Relaxed structures: monolayer α-In2Se3 (octahedral In down) on Rh(100)

The learned potential PET-MAD placed the sheet on the contact. DFT then relaxed the sheet and the contact's outer planes.

The sheet on a slab of the contact (In12Rh72Se18), relaxed in r2SCAN+rVV10:
102
Lattice="-8.0557 0 0 2.0139 -10.4646 0 0 0 32.5873" pbc="T T F"
Rh -4.615 -9.156 7.017
Rh -1.93 -9.156 7.017
Rh 0.755 -9.156 7.017
Rh -4.447 -6.54 7.017
Rh -1.762 -6.54 7.017
Rh 0.923 -6.54 7.017
Rh -6.965 -3.924 7.017
Rh -4.28 -3.924 7.017
Rh -1.594 -3.924 7.017
Rh -6.797 -1.308 7.017
Rh -4.112 -1.308 7.017
Rh -1.427 -1.308 7.017
Rh -5.874 -7.848 8.861
Rh -3.189 -7.848 8.861
Rh -0.503 -7.848 8.861
Rh -5.706 -5.232 8.861
Rh -3.021 -5.232 8.861
Rh -0.336 -5.232 8.861
Rh -5.538 -2.616 8.861
Rh -2.853 -2.616 8.861
Rh -0.168 -2.616 8.861
Rh -5.37 0 8.861
Rh -2.685 0 8.861
Rh 0 0 8.861
Rh -4.615 -9.156 10.783
Rh -1.93 -9.156 10.783
Rh 0.755 -9.156 10.783
Rh -4.447 -6.54 10.783
Rh -1.762 -6.54 10.783
Rh 0.923 -6.54 10.783
Rh -6.965 -3.924 10.783
Rh -4.28 -3.924 10.783
Rh -1.594 -3.924 10.783
Rh -6.797 -1.308 10.783
Rh -4.112 -1.308 10.783
Rh -1.427 -1.308 10.783
Rh -5.874 -7.848 12.706
Rh -3.189 -7.848 12.706
Rh -0.503 -7.848 12.706
Rh -5.706 -5.232 12.706
Rh -3.021 -5.232 12.706
Rh -0.336 -5.232 12.706
Rh -5.538 -2.616 12.706
Rh -2.853 -2.616 12.706
Rh -0.168 -2.616 12.706
Rh -5.37 0 12.706
Rh -2.685 0 12.706
Rh 0 0 12.706
Rh -4.615 -9.156 14.603
Rh -1.93 -9.156 14.603
Rh 0.755 -9.156 14.603
Rh -4.447 -6.54 14.603
Rh -1.762 -6.54 14.603
Rh 0.923 -6.54 14.603
Rh -6.965 -3.924 14.603
Rh -4.28 -3.924 14.603
Rh -1.594 -3.924 14.603
Rh -6.797 -1.308 14.603
Rh -4.112 -1.308 14.603
Rh -1.427 -1.308 14.603
Rh -6.039 -10.445 16.432
Rh -3.224 -7.863 16.479
Rh -0.568 -7.867 16.466
Rh -3.022 -5.254 16.483
Rh -5.667 -5.223 16.463
Rh -5.5 -2.606 16.467
Rh -0.133 -2.611 16.475
Rh -2.697 -0.011 16.483
Rh -5.433 -0.034 16.628
Rh -5.956 -7.855 16.886
Rh -2.835 -2.631 16.898
Rh -0.285 -5.242 16.953
Se -1.972 -9.195 18.11
Se -4.379 -6.514 18.139
Se -1.281 -1.162 18.11
Se -6.76 -3.796 18.162
Se -1.958 -4.317 18.445
Se 0.413 -7.066 18.519
In -5.058 -9.656 18.806
In -4.545 -1.676 18.788
In 0.313 -9.42 20.53
In -2.143 -6.303 20.482
In -0.244 -2.638 20.458
In -5.995 -5.872 20.599
Se -6.111 -1.224 21.187
Se -3.934 -4.563 21.729
Se -2.255 -1.382 21.741
Se -2.019 -8.618 21.844
Se -5.692 -8.241 21.901
Se -0.116 -4.933 21.955
In -5.912 -1.283 23.801
In -1.898 -1.258 24.248
In -1.865 -8.275 24.343
In -3.911 -4.792 24.253
In -5.91 -8.198 24.416
In 0.101 -4.776 24.511
Se -7.855 -0.185 25.348
Se -5.886 -3.492 25.389
Se -4.013 -0.205 25.391
Se -1.963 -3.563 25.55
Se -3.845 -7.045 25.588
Se 0.1 -7.138 25.677
